Relaxed point defects in CaSrHf7O16 (R3)

Each is one defect in a periodic cell, named by the atoms that it adds and removes. Nearby atoms may have rearranged, and its site needn't be the most stable one. Unless it was free, the lattice is the bulk crystal's, which may come from another functional.

One O vacancy (Ca4Hf28O63Sr4), relaxed in r2SCAN:
99
Lattice="-6.3512 -3.6669 8.8426 0 7.3337 8.8426 0 0 -26.5279" pbc="T T T"
Hf 0 0 -26.515
O -2.347 0.261 -21.299
Hf -0.834 1.819 -20.742
O 0 0 -20.249
O -0.008 3.667 -20.224
O -1.399 1.765 -18.801
Ca 0 0 -17.782
Hf -3.152 1.826 -17.668
Sr -0.005 3.655 -17.682
O -5.463 -2.125 -16.577
O -2.134 0.299 -16.558
O -2.286 3.375 -16.581
O -3.171 -1.821 -15.128
Hf -5.156 -1.618 -14.638
Hf -1.922 -0.225 -14.618
Hf -1.986 3.874 -14.644
O -1.373 1.745 -14.11
O -0.96 5.821 -14.067
O -4.142 0.325 -14.036
O -4.952 -1.764 -12.456
O -1.768 3.716 -12.466
O -2.206 -0.32 -12.447
O -5.523 2.098 -12.444
Hf -4.342 0.209 -11.878
Hf -1.179 1.63 -11.865
Hf -4.001 3.641 -11.879
Hf -1.158 5.702 -11.9
O -3.171 1.824 -11.377
O -3.171 5.493 -11.382
O 0 0 -11.291
O -0.829 5.24 -9.958
O -4.028 -0.268 -9.917
O -0.944 2.183 -9.934
O -4.566 3.596 -9.933
Sr 0 0 -8.815
Ca -3.187 1.837 -8.828
Hf -0.005 3.691 -8.825
Sr -3.163 5.502 -8.839
O -5.025 -1.968 -7.716
O -2.314 -0.316 -7.717
O -5.46 2.127 -7.734
O -1.78 3.667 -7.739
O -3.174 1.831 -6.35
O -6.343 -0.01 -6.285
O 0 0 -6.274
Hf -5.585 -1.89 -5.775
Hf -2 0.202 -5.783
Hf -5.174 1.608 -5.795
Hf -2.362 3.676 -5.802
O -0.825 5.273 -5.267
O -3.999 -0.242 -5.193
O -0.962 2.161 -5.213
O -4.561 3.592 -5.225
O -5.525 -1.596 -3.604
O -1.773 0.067 -3.601
O -5.403 1.504 -3.614
O -2.334 3.944 -3.624
Hf -4.359 3.479 -3.057
Hf -4 -0.011 -3.036
Hf -1.153 2.049 -3.037
Hf -0.822 5.497 -3.023
O -3.186 -1.832 -2.534
O -3.171 1.841 -2.539
O -4.57 -0.044 -1.075
O -0.831 1.581 -1.091
O -4.123 3.996 -1.115
O -1.419 5.424 -1.091
Ca -3.167 -1.825 0.015
Sr -3.183 1.844 0.003
Hf -3.194 5.484 0.017
O -5.468 -1.505 1.126
O -1.78 -0.002 1.108
O -5.543 1.669 1.127
O -2.285 3.959 1.104
O -3.178 -1.834 2.492
O -3.188 1.831 2.557
Hf -2.372 0.011 3.047
Hf -2.003 3.45 3.041
Hf -5.176 -2.036 3.059
Hf -5.195 2.115 3.067
O -4.561 -0.083 3.65
O -0.83 1.588 3.618
O -4.154 3.983 3.576
O -1.391 5.42 3.63
O -5.407 -2.165 5.242
O -4.971 1.916 5.239
O -2.249 3.34 5.219
Hf -4.361 -0.197 5.807
Hf -4.35 3.873 5.82
Hf -1.198 5.311 5.806
O -6.345 0.008 6.308
O -4.104 0.312 7.768
O -3.988 3.393 7.752
O -0.954 5.823 7.752
Ca -6.348 -0.012 8.858
O -4.92 1.821 9.968
O -6.35 0.003 11.335
Hf -5.526 1.834 11.902
O -3.999 3.419 12.472
